Relaxed structures: R-3m KLaTe2(10-14) on F-43m BP(110)

1 cell of KLaTe2(10-14) on 3 of BP(110), with [1-210] along [001]; the film is strained by −1.3% and −3.5% in the plane and +0.9% along its normal. The learned potential PET-MAD placed the film on the substrate, for up to three pairs of terminations. DFT then relaxed up to 6 Å on each side of the interface, with the rest of the substrate held and the rest of the film rigid, and the same atoms of each slab alone.

The interface (42 B, 6 K, 6 La, 42 P and 12 Te atoms), relaxed in r2SCAN+rVV10:
108
Lattice="0 4.527 0 -9.6031 0 0 0 0 56" pbc="T T F"
P -6.402 1.087 7.487
P -3.201 1.087 7.487
P 0.001 1.087 7.487
B -8.002 2.029 7.958
B -4.801 2.029 7.958
B -1.599 2.029 7.958
B -6.402 0.004 9.205
B -3.201 0.004 9.205
B 0 0.004 9.205
P -8.002 3.427 9.228
P -4.801 3.427 9.228
P -1.6 3.427 9.228
P -6.401 1.128 10.825
P -3.2 1.128 10.825
P 0.001 1.128 10.825
B -8.002 2.262 10.838
B -4.801 2.262 10.838
B -1.599 2.262 10.838
B -6.402 0 12.432
B -3.201 0 12.432
B 0 0 12.432
P -8.003 3.395 12.432
P -4.802 3.395 12.432
P -1.601 3.395 12.432
P -6.402 1.132 14.032
P -3.201 1.132 14.032
P 0 1.132 14.032
B -8.003 2.264 14.032
B -4.802 2.264 14.032
B -1.601 2.264 14.032
B -6.402 0 15.633
B -3.201 0 15.633
B 0 0 15.633
P -8.003 3.395 15.633
P -4.802 3.395 15.633
P -1.601 3.395 15.633
P -6.402 1.132 17.233
P -3.201 1.132 17.233
P 0 1.132 17.233
B -8.003 2.264 17.233
B -4.802 2.264 17.233
B -1.601 2.264 17.233
B -6.402 0 18.834
B -3.201 0 18.834
B 0 0 18.834
P -8.003 3.395 18.834
P -4.802 3.395 18.834
P -1.601 3.395 18.834
P -6.402 1.132 20.434
P -3.201 1.132 20.434
P 0 1.132 20.434
B -8.003 2.264 20.434
B -4.802 2.264 20.434
B -1.601 2.264 20.434
B -6.402 0 22.035
B -3.201 0 22.035
B 0 0 22.035
P -8.003 3.395 22.035
P -4.802 3.395 22.035
P -1.601 3.395 22.035
P -6.401 1.138 23.628
P -0.006 1.136 23.638
B -8.007 2.263 23.631
B -4.795 2.266 23.631
B -1.604 2.27 23.643
P -3.198 1.13 23.652
P -8.01 3.398 25.229
P -4.792 3.395 25.233
B -6.402 4.511 25.206
B -0.007 4.523 25.233
B -3.197 0.007 25.272
P -1.606 3.392 25.261
P -6.405 1.17 26.794
B -4.803 2.246 26.805
B -8.001 2.257 26.814
P -3.2 1.135 26.914
P -0.002 1.159 26.853
B -1.602 2.268 26.873
B -6.413 4.305 28.043
B -0.008 4.29 28.14
P -4.819 3.359 28.432
P -7.977 3.334 28.522
B -3.225 4.482 28.469
P -1.605 3.362 28.556
Te -3.591 0.7 30.71
La -6.013 2.906 31.08
Te -8.157 0.652 31.629
K -1.081 2.895 31.603
Te -5.555 2.916 34.392
K -3.037 0.652 34.732
La -7.797 0.653 34.771
Te -0.474 2.918 34.977
Te -7.804 0.661 38.026
K -5.246 2.924 38.176
La -0.442 2.918 38.174
Te -2.683 0.655 38.325
Te -0.432 2.924 41.433
K -7.477 0.66 41.583
La -2.673 0.655 41.581
Te -4.914 2.919 41.732
Te -2.685 0.66 44.836
Te -7.178 0.661 45.019
La -4.911 2.922 44.979
K -0.139 2.924 45.001
La -7.287 0.664 48.155
Te -5.009 2.927 48.225
K -2.374 0.664 48.391
Te -9.384 2.926 48.58

The strained slab of R-3m KLaTe2(10-14) alone (6 K, 6 La and 12 Te atoms), relaxed in r2SCAN+rVV10:
24
Lattice="0 4.527 0 -9.6031 0 0 0 0 30.72" pbc="T T F"
Te -3.354 0.696 6.658
K -0.769 2.959 6.794
Te -7.745 0.696 6.999
La -5.473 2.959 7.068
La -7.868 0.692 10.245
K -3.023 0.691 10.228
Te -5.587 2.956 10.207
Te -0.492 2.955 10.391
Te -7.857 0.692 13.504
La -0.495 2.949 13.651
K -5.299 2.955 13.653
Te -2.736 0.687 13.803
Te -0.485 2.955 16.911
K -7.53 0.691 17.06
La -2.726 0.686 17.058
Te -4.967 2.95 17.21
Te -2.738 0.691 20.314
Te -7.231 0.692 20.497
La -4.963 2.953 20.457
K -0.191 2.955 20.478
La -7.34 0.695 23.633
Te -5.062 2.958 23.703
K -2.426 0.695 23.868
Te -9.437 2.958 24.057
